Relaxed structures: I-42d CuAlSe2(101) on Pnma BaCO3(001)

2 cells of CuAlSe2(101) on 2 of BaCO3(001), with [010] along [010]; the film is strained by +1.6% and −4.5% in the plane and +2.0% along its normal. The learned potential PET-MAD placed the film on the substrate, for up to three pairs of terminations. DFT then relaxed up to 6 Å on each side of the interface, with the rest of the substrate held and the rest of the film rigid, and the same atoms of each slab alone.

The interface (20 Al, 20 Ba, 20 C, 20 Cu, 60 O and 40 Se atoms), relaxed in r2SCAN+rVV10:
180
Lattice="5.3228 0 0 0 12.5427 0 0 0 60.48" pbc="T T F"
O 3.989 0.773 6.909
O 3.989 7.044 6.909
Ba 1.331 1.686 7.008
Ba 1.331 7.957 7.008
O 2.867 3.624 7.775
O 5.113 3.614 7.78
O 2.867 9.895 7.775
O 5.113 9.886 7.78
C 3.991 0.594 8.171
C 3.991 6.866 8.171
C 3.989 3.666 8.398
C 3.989 9.937 8.398
O 2.879 0.542 8.836
O 5.107 0.532 8.83
O 2.879 6.813 8.836
O 5.107 6.804 8.83
O 3.988 3.779 9.694
O 3.988 10.05 9.694
Ba 1.329 4.746 9.809
Ba 1.329 11.017 9.809
Ba 3.993 1.553 11.276
Ba 3.993 7.824 11.276
O 1.33 2.549 11.43
O 1.33 8.821 11.43
O 0.21 5.743 12.175
O 2.452 5.743 12.175
O 0.21 12.015 12.175
O 2.452 12.015 12.175
C 1.331 2.607 12.717
C 1.331 8.878 12.717
C 1.331 5.742 12.824
C 1.331 12.014 12.824
O 0.21 2.607 13.366
O 2.452 2.607 13.366
O 0.21 8.879 13.366
O 2.452 8.879 13.366
O 1.331 5.693 14.117
O 1.331 11.965 14.117
Ba 3.992 4.678 14.252
Ba 3.992 10.949 14.252
Ba 1.331 1.594 15.748
Ba 1.331 7.865 15.748
O 3.992 0.578 15.883
O 3.992 6.849 15.883
O 2.871 3.664 16.635
O 5.113 3.664 16.635
O 2.871 9.935 16.635
O 5.113 9.935 16.635
C 3.992 0.529 17.177
C 3.992 6.8 17.177
C 3.992 3.665 17.283
C 3.992 9.936 17.283
O 2.871 0.528 17.825
O 5.113 0.528 17.825
O 2.871 6.8 17.825
O 5.113 6.8 17.825
O 3.992 3.714 18.576
O 3.992 9.985 18.576
Ba 1.331 4.729 18.711
Ba 1.331 11.001 18.711
Ba 3.992 1.542 20.207
Ba 3.992 7.814 20.207
O 1.331 2.558 20.343
O 1.331 8.829 20.343
O 0.21 5.743 21.094
O 2.452 5.743 21.094
O 0.21 12.015 21.094
O 2.452 12.015 21.094
C 1.331 2.607 21.636
C 1.331 8.878 21.636
C 1.331 5.742 21.742
C 1.331 12.014 21.742
O 0.21 2.607 22.284
O 2.452 2.607 22.284
O 0.21 8.879 22.284
O 2.452 8.879 22.284
O 1.329 5.682 23.03
O 1.332 11.95 23.029
Ba 4.006 4.658 23.185
Ba 3.984 10.973 23.195
O 4.079 0.723 24.649
Ba 1.295 7.922 24.617
Ba 1.387 1.596 24.669
O 3.87 6.918 24.705
O 2.8 9.878 25.624
O 5.245 3.64 25.692
O 3.015 3.692 25.71
O 5.032 9.953 25.688
C 4.028 0.419 25.916
C 4.025 6.818 25.982
C 4.142 3.743 26.335
C 3.897 9.853 26.289
O 2.886 0.164 26.437
O 5.179 6.624 26.472
O 5.114 0.391 26.597
O 2.973 6.938 26.747
Ba 1.467 4.891 27.547
O 4.15 3.988 27.612
O 3.869 9.774 27.586
Ba 1.263 11.089 27.673
Cu 2.852 8.207 28.423
Se 0.739 7.75 29.349
Se 3.205 1.238 29.39
Cu 4.593 3.067 29.427
Cu 1.897 6.226 30.676
Cu 4.454 12.33 30.738
Se 0.904 3.97 30.827
Se 3.489 10.163 30.773
Al 2.3 2.009 31.387
Al 5.034 8.414 31.378
Se 3.668 6.532 32.131
Se 0.914 0.202 32.18
Al 2.279 10.833 32.718
Al 4.886 4.58 32.751
Se 3.535 2.713 33.337
Se 0.911 8.99 33.369
Cu 4.864 0.839 34.026
Cu 2.244 7.092 33.98
Se 0.91 5.195 34.632
Se 3.572 11.467 34.632
Cu 2.238 3.299 35.263
Cu 4.9 9.571 35.263
Se 0.903 1.412 35.916
Se 3.564 7.684 35.916
Al 4.899 5.796 36.53
Al 2.237 12.068 36.53
Se 3.559 3.917 37.168
Se 0.897 10.189 37.168
Al 4.897 2.036 37.806
Al 2.236 8.307 37.806
Se 3.564 0.151 38.42
Se 0.902 6.422 38.42
Cu 2.235 4.534 39.076
Cu 4.897 10.806 39.076
Se 0.91 2.636 39.703
Se 3.572 8.908 39.703
Cu 2.238 0.741 40.335
Cu 4.9 7.012 40.335
Se 3.564 5.125 40.987
Se 0.903 11.396 40.987
Al 4.899 3.237 41.602
Al 2.237 9.509 41.602
Se 3.559 1.359 42.24
Se 0.897 7.63 42.24
Al 2.236 5.748 42.877
Al 4.897 12.02 42.877
Se 0.902 3.863 43.492
Se 3.564 10.135 43.492
Cu 2.235 1.975 44.147
Cu 4.897 8.247 44.147
Se 0.91 0.077 44.775
Se 3.572 6.349 44.775
Cu 4.9 4.453 45.406
Cu 2.238 10.724 45.406
Se 3.564 2.566 46.059
Se 0.903 8.837 46.059
Al 4.899 0.679 46.673
Al 2.237 6.95 46.673
Se 0.897 5.071 47.312
Se 3.559 11.342 47.312
Al 2.236 3.189 47.949
Al 4.897 9.461 47.949
Se 0.901 1.312 48.55
Se 3.562 7.583 48.55
Cu 4.82 5.647 49.218
Cu 2.159 11.919 49.218
Se 3.558 3.724 49.863
Se 0.897 9.995 49.863
Cu 5.098 1.92 50.605
Cu 2.437 8.191 50.605
Se 3.635 0.028 50.979
Se 0.973 6.299 50.979
Al 2.22 4.361 51.788
Al 4.881 10.632 51.788
Al 1.756 0.526 52.297
Al 4.417 6.798 52.297
Se 0.814 2.626 52.623
Se 3.475 8.897 52.623
Se 3.546 5.103 53.567
Se 0.884 11.374 53.567

The slab of Pnma BaCO3(001) alone (20 Ba, 20 C and 60 O atoms), relaxed in r2SCAN+rVV10:
100
Lattice="5.3228 0 0 0 12.5427 0 0 0 34.56" pbc="T T F"
O 3.989 0.773 6.96
O 3.989 7.044 6.96
Ba 1.331 1.686 7.059
Ba 1.331 7.957 7.059
O 2.867 3.624 7.825
O 5.113 3.614 7.83
O 2.867 9.895 7.825
O 5.113 9.886 7.83
C 3.991 0.594 8.221
C 3.991 6.866 8.221
C 3.989 3.666 8.448
C 3.989 9.937 8.448
O 2.879 0.542 8.887
O 5.107 0.532 8.881
O 2.879 6.813 8.887
O 5.107 6.804 8.881
O 3.988 3.779 9.745
O 3.988 10.05 9.745
Ba 1.329 4.746 9.859
Ba 1.329 11.017 9.859
Ba 3.993 1.553 11.326
Ba 3.993 7.824 11.326
O 1.33 2.549 11.481
O 1.33 8.821 11.481
O 0.21 5.743 12.226
O 2.452 5.743 12.226
O 0.21 12.015 12.226
O 2.452 12.015 12.226
C 1.331 2.607 12.768
C 1.331 8.878 12.768
C 1.331 5.742 12.874
C 1.331 12.014 12.874
O 0.21 2.607 13.416
O 2.452 2.607 13.416
O 0.21 8.879 13.416
O 2.452 8.879 13.416
O 1.331 5.693 14.168
O 1.331 11.965 14.168
Ba 3.992 4.678 14.303
Ba 3.992 10.949 14.303
Ba 1.331 1.594 15.799
Ba 1.331 7.865 15.799
O 3.992 0.578 15.934
O 3.992 6.849 15.934
O 2.871 3.664 16.685
O 5.113 3.664 16.685
O 2.871 9.935 16.685
O 5.113 9.935 16.685
C 3.992 0.529 17.227
C 3.992 6.8 17.227
C 3.992 3.665 17.334
C 3.992 9.936 17.334
O 2.871 0.528 17.875
O 5.113 0.528 17.875
O 2.871 6.8 17.875
O 5.113 6.8 17.875
O 3.992 3.714 18.627
O 3.992 9.985 18.627
Ba 1.331 4.729 18.762
Ba 1.331 11.001 18.762
Ba 3.992 1.542 20.258
Ba 3.992 7.814 20.258
O 1.331 2.558 20.393
O 1.331 8.829 20.393
O 0.21 5.743 21.145
O 2.452 5.743 21.145
O 0.21 12.015 21.145
O 2.452 12.015 21.145
C 1.331 2.607 21.686
C 1.331 8.878 21.686
C 1.331 5.742 21.793
C 1.331 12.014 21.793
O 0.21 2.607 22.335
O 2.452 2.607 22.335
O 0.21 8.879 22.335
O 2.452 8.879 22.335
O 1.331 5.687 23.08
O 1.331 11.959 23.08
Ba 3.992 4.688 23.234
Ba 3.992 10.96 23.234
Ba 1.33 1.606 24.709
Ba 1.33 7.878 24.709
O 3.991 0.63 24.824
O 3.991 6.902 24.823
O 2.876 3.682 25.658
O 5.109 3.68 25.659
O 2.876 9.953 25.659
O 5.109 9.952 25.659
C 3.991 0.527 26.121
C 3.992 6.798 26.121
C 3.992 3.73 26.322
C 3.993 10.001 26.322
O 2.868 0.486 26.743
O 5.116 0.483 26.741
O 2.868 6.757 26.743
O 5.116 6.755 26.741
Ba 1.331 4.809 27.503
Ba 1.331 11.081 27.503
O 3.993 3.887 27.587
O 3.992 10.159 27.587

The strained slab of I-42d CuAlSe2(101) alone (20 Al, 20 Cu and 40 Se atoms), relaxed in r2SCAN+rVV10:
80
Lattice="5.3228 0 0 0 12.5427 0 0 0 38.4" pbc="T T F"
Se 3.167 1.339 7.032
Se 0.506 7.611 7.032
Cu 4.789 2.693 7.765
Cu 2.128 8.964 7.765
Cu 4.61 0.109 8.369
Cu 1.948 6.38 8.37
Se 1.043 4.048 8.679
Se 3.704 10.319 8.679
Al 2.363 2.045 9.147
Al 5.025 8.316 9.147
Se 0.979 0.216 9.962
Se 3.64 6.488 9.962
Al 4.937 4.546 10.554
Al 2.275 10.817 10.554
Se 3.584 2.676 11.149
Se 0.923 8.947 11.149
Cu 4.919 0.809 11.826
Cu 2.257 7.08 11.826
Se 0.946 5.17 12.441
Se 3.607 11.442 12.441
Cu 2.274 3.275 13.073
Cu 4.935 9.546 13.073
Se 0.939 1.387 13.726
Se 3.6 7.659 13.726
Al 4.934 5.771 14.34
Al 2.273 12.043 14.34
Se 3.594 3.893 14.978
Se 0.933 10.164 14.978
Al 4.933 2.011 15.616
Al 2.272 8.282 15.616
Se 3.599 0.126 16.23
Se 0.938 6.397 16.23
Cu 2.271 4.509 16.886
Cu 4.932 10.781 16.886
Se 0.946 2.611 17.513
Se 3.607 8.883 17.513
Cu 2.274 0.716 18.145
Cu 4.935 6.987 18.145
Se 3.6 5.1 18.797
Se 0.939 11.371 18.797
Al 4.934 3.213 19.412
Al 2.273 9.484 19.412
Se 3.594 1.334 20.05
Se 0.933 7.605 20.05
Al 2.272 5.723 20.687
Al 4.933 11.995 20.687
Se 0.938 3.838 21.302
Se 3.599 10.11 21.302
Cu 2.271 1.95 21.957
Cu 4.932 8.222 21.957
Se 0.946 0.052 22.585
Se 3.607 6.324 22.585
Cu 4.935 4.428 23.216
Cu 2.274 10.7 23.216
Se 3.6 2.541 23.869
Se 0.939 8.812 23.869
Al 4.934 0.654 24.483
Al 2.273 6.925 24.483
Se 0.933 5.046 25.121
Se 3.594 11.318 25.121
Al 2.272 3.165 25.759
Al 4.933 9.436 25.759
Se 0.936 1.287 26.36
Se 3.598 7.558 26.36
Cu 4.856 5.622 27.027
Cu 2.194 11.894 27.027
Se 3.593 3.699 27.672
Se 0.932 9.971 27.672
Cu 5.133 1.895 28.415
Cu 2.472 8.166 28.415
Se 3.67 0.003 28.789
Se 1.009 6.274 28.789
Al 2.255 4.336 29.598
Al 4.917 10.607 29.598
Al 1.791 0.502 30.107
Al 4.453 6.773 30.107
Se 0.849 2.601 30.432
Se 3.511 8.872 30.432
Se 3.581 5.078 31.376
Se 0.92 11.349 31.376

The interface (20 Al, 20 Ba, 20 C, 20 Cu, 60 O and 40 Se atoms), relaxed in r2SCAN+rVV10:
180
Lattice="5.3228 0 0 0 12.5427 0 0 0 60.48" pbc="T T F"
O 3.989 0.773 6.641
O 3.989 7.044 6.641
Ba 1.331 1.686 6.74
Ba 1.331 7.957 6.74
O 2.867 3.624 7.507
O 5.113 3.614 7.511
O 2.867 9.895 7.507
O 5.113 9.886 7.511
C 3.991 0.594 7.902
C 3.991 6.866 7.902
C 3.989 3.666 8.13
C 3.989 9.937 8.13
O 2.879 0.542 8.568
O 5.107 0.532 8.562
O 2.879 6.813 8.568
O 5.107 6.804 8.562
O 3.988 3.779 9.426
O 3.988 10.05 9.426
Ba 1.329 4.746 9.54
Ba 1.329 11.017 9.54
Ba 3.993 1.553 11.007
Ba 3.993 7.824 11.007
O 1.33 2.549 11.162
O 1.33 8.821 11.162
O 0.21 5.743 11.907
O 2.452 5.743 11.907
O 0.21 12.015 11.907
O 2.452 12.015 11.907
C 1.331 2.607 12.449
C 1.331 8.878 12.449
C 1.331 5.742 12.555
C 1.331 12.014 12.555
O 0.21 2.607 13.097
O 2.452 2.607 13.097
O 0.21 8.879 13.097
O 2.452 8.879 13.097
O 1.331 5.693 13.849
O 1.331 11.965 13.849
Ba 3.992 4.678 13.984
Ba 3.992 10.949 13.984
Ba 1.331 1.594 15.48
Ba 1.331 7.865 15.48
O 3.992 0.578 15.615
O 3.992 6.849 15.615
O 2.871 3.664 16.366
O 5.113 3.664 16.366
O 2.871 9.935 16.366
O 5.113 9.935 16.366
C 3.992 0.529 16.908
C 3.992 6.8 16.908
C 3.992 3.665 17.015
C 3.992 9.936 17.015
O 2.871 0.528 17.556
O 5.113 0.528 17.556
O 2.871 6.8 17.556
O 5.113 6.8 17.556
O 3.992 3.714 18.308
O 3.992 9.985 18.308
Ba 1.331 4.729 18.443
Ba 1.331 11.001 18.443
Ba 3.992 1.542 19.939
Ba 3.992 7.814 19.939
O 1.331 2.558 20.074
O 1.331 8.829 20.074
O 0.21 5.743 20.826
O 2.452 5.743 20.826
O 0.21 12.015 20.826
O 2.452 12.015 20.826
C 1.331 2.607 21.368
C 1.331 8.878 21.368
C 1.331 5.742 21.474
C 1.331 12.014 21.474
O 0.21 2.607 22.016
O 2.452 2.607 22.016
O 0.21 8.879 22.016
O 2.452 8.879 22.016
O 1.333 5.713 22.762
O 1.332 11.912 22.759
Ba 3.991 4.722 22.937
Ba 4.008 10.943 22.876
O 3.995 0.61 24.33
Ba 1.335 1.651 24.34
O 4.096 7.154 24.318
Ba 1.378 7.951 24.462
O 2.894 3.576 25.282
O 5.124 3.673 25.281
C 4.007 0.474 25.619
C 4.044 6.765 25.567
O 5.135 9.873 25.921
C 4.004 3.68 25.95
O 2.9 6.479 26.059
O 5.128 0.433 26.235
O 5.125 6.687 26.246
O 2.934 9.676 26.236
O 2.897 0.388 26.251
C 4.11 9.807 26.653
O 3.999 3.841 27.206
Ba 1.36 4.77 27.209
Ba 1.337 11.424 27.514
O 4.314 9.997 28
Se 2.305 7.683 29.071
Se 5.155 1.559 29.34
Al 3.731 9.441 29.6
Se 5.106 5.324 30.277
Se 2.528 11.359 30.502
Al 0.542 3.174 30.848
Al 1.196 7.133 31.049
Al 3.832 0.683 31.052
Se 5.093 8.978 31.585
Se 2.628 2.682 31.813
Cu 3.996 4.603 32.249
Cu 1.133 10.786 32.367
Se 5.177 0.185 32.994
Se 2.514 6.447 32.96
Cu 1.147 2.115 33.569
Cu 3.846 8.374 33.553
Se 5.168 4.007 34.274
Se 2.506 10.253 34.264
Al 1.169 5.891 34.871
Al 3.83 12.162 34.871
Se 2.49 1.498 35.509
Se 5.151 7.77 35.509
Al 3.829 3.38 36.146
Al 1.167 9.651 36.146
Se 2.495 5.265 36.761
Se 5.156 11.536 36.761
Cu 1.167 0.882 37.416
Cu 3.828 7.153 37.416
Se 5.164 2.78 38.044
Se 2.503 9.051 38.044
Cu 1.169 4.675 38.675
Cu 3.831 10.947 38.675
Se 2.496 0.291 39.328
Se 5.157 6.562 39.328
Al 3.83 2.178 39.942
Al 1.169 8.45 39.942
Se 2.49 4.057 40.581
Se 5.151 10.329 40.581
Al 3.829 5.939 41.218
Al 1.167 12.21 41.218
Se 5.156 1.552 41.832
Se 2.495 7.824 41.832
Cu 1.167 3.441 42.488
Cu 3.828 9.712 42.488
Se 5.164 5.338 43.115
Se 2.503 11.61 43.115
Cu 3.831 0.963 43.747
Cu 1.169 7.234 43.747
Se 2.496 2.85 44.4
Se 5.157 9.121 44.4
Al 3.83 4.737 45.014
Al 1.169 11.009 45.014
Se 5.151 0.345 45.652
Se 2.49 6.616 45.652
Al 1.167 2.226 46.29
Al 3.829 8.498 46.29
Se 5.156 4.111 46.904
Se 2.495 10.383 46.904
Cu 1.167 5.999 47.56
Cu 3.828 12.271 47.56
Se 2.503 1.626 48.187
Se 5.164 7.897 48.187
Cu 3.81 3.533 48.803
Cu 1.149 9.805 48.803
Se 2.482 5.406 49.481
Se 5.143 11.678 49.481
Al 1.17 1.004 50.083
Al 3.831 7.275 50.083
Se 5.191 2.941 50.666
Se 2.53 9.212 50.666
Al 1.251 4.777 51.489
Al 3.913 11.049 51.489
Se 2.61 0.526 51.94
Se 5.271 6.797 51.94
Cu 3.483 2.852 52.258
Cu 0.822 9.124 52.258
Cu 3.688 5.435 52.815
Cu 1.027 11.706 52.815
Se 2.073 4.097 53.607
Se 4.735 10.368 53.607

The strained slab of I-42d CuAlSe2(101) alone (20 Al, 20 Cu and 40 Se atoms), relaxed in r2SCAN+rVV10:
80
Lattice="5.3228 0 0 0 12.5427 0 0 0 38.4" pbc="T T F"
Se 5.272 1.671 7.013
Se 2.61 7.944 7.014
Se 5.198 5.466 7.963
Se 2.536 11.738 7.963
Al 0.814 3.361 8.296
Al 3.477 9.634 8.295
Al 3.948 0.924 8.791
Al 1.287 7.195 8.791
Se 2.701 2.86 9.6
Se 0.041 9.132 9.6
Cu 4.141 4.759 9.977
Cu 1.479 11.032 9.978
Se 5.282 0.296 10.717
Se 2.622 6.567 10.716
Cu 1.248 2.206 11.375
Cu 3.91 8.477 11.375
Se 5.286 4.14 12.026
Se 2.625 10.411 12.026
Al 1.303 6.019 12.64
Al 3.964 12.29 12.64
Se 2.624 1.626 13.278
Se 5.286 7.898 13.278
Al 3.963 3.508 13.916
Al 1.302 9.779 13.916
Se 2.629 5.393 14.53
Se 5.291 11.664 14.53
Cu 1.301 1.01 15.186
Cu 3.962 7.281 15.186
Se 5.299 2.908 15.813
Se 2.637 9.179 15.813
Cu 1.304 4.803 16.445
Cu 3.965 11.075 16.445
Se 2.63 0.419 17.097
Se 5.292 6.691 17.097
Al 3.964 2.306 17.712
Al 1.303 8.578 17.712
Se 2.624 4.185 18.35
Se 5.286 10.457 18.35
Al 3.963 6.067 18.987
Al 1.302 12.338 18.987
Se 5.291 1.681 19.602
Se 2.629 7.952 19.602
Cu 1.301 3.568 20.257
Cu 3.962 9.84 20.257
Se 5.299 5.466 20.885
Se 2.637 11.738 20.885
Cu 3.965 1.091 21.516
Cu 1.304 7.362 21.516
Se 2.63 2.978 22.169
Se 5.292 9.249 22.169
Al 3.964 4.865 22.784
Al 1.303 11.137 22.784
Se 5.286 0.473 23.422
Se 2.624 6.744 23.422
Al 1.302 2.354 24.059
Al 3.963 8.626 24.059
Se 5.291 4.239 24.673
Se 2.629 10.511 24.673
Cu 1.301 6.127 25.329
Cu 3.962 12.399 25.329
Se 2.637 1.754 25.957
Se 5.299 8.025 25.957
Cu 3.945 3.661 26.573
Cu 1.283 9.932 26.573
Se 2.616 5.534 27.25
Se 5.277 11.806 27.25
Al 1.304 1.132 27.852
Al 3.966 7.403 27.852
Se 0.003 3.069 28.435
Se 2.665 9.34 28.435
Al 1.386 4.905 29.259
Al 4.047 11.177 29.259
Se 2.744 0.654 29.71
Se 0.083 6.925 29.71
Cu 3.618 2.98 30.028
Cu 0.956 9.252 30.028
Cu 3.823 5.563 30.585
Cu 1.161 11.834 30.585
Se 2.208 4.225 31.376
Se 4.869 10.496 31.376
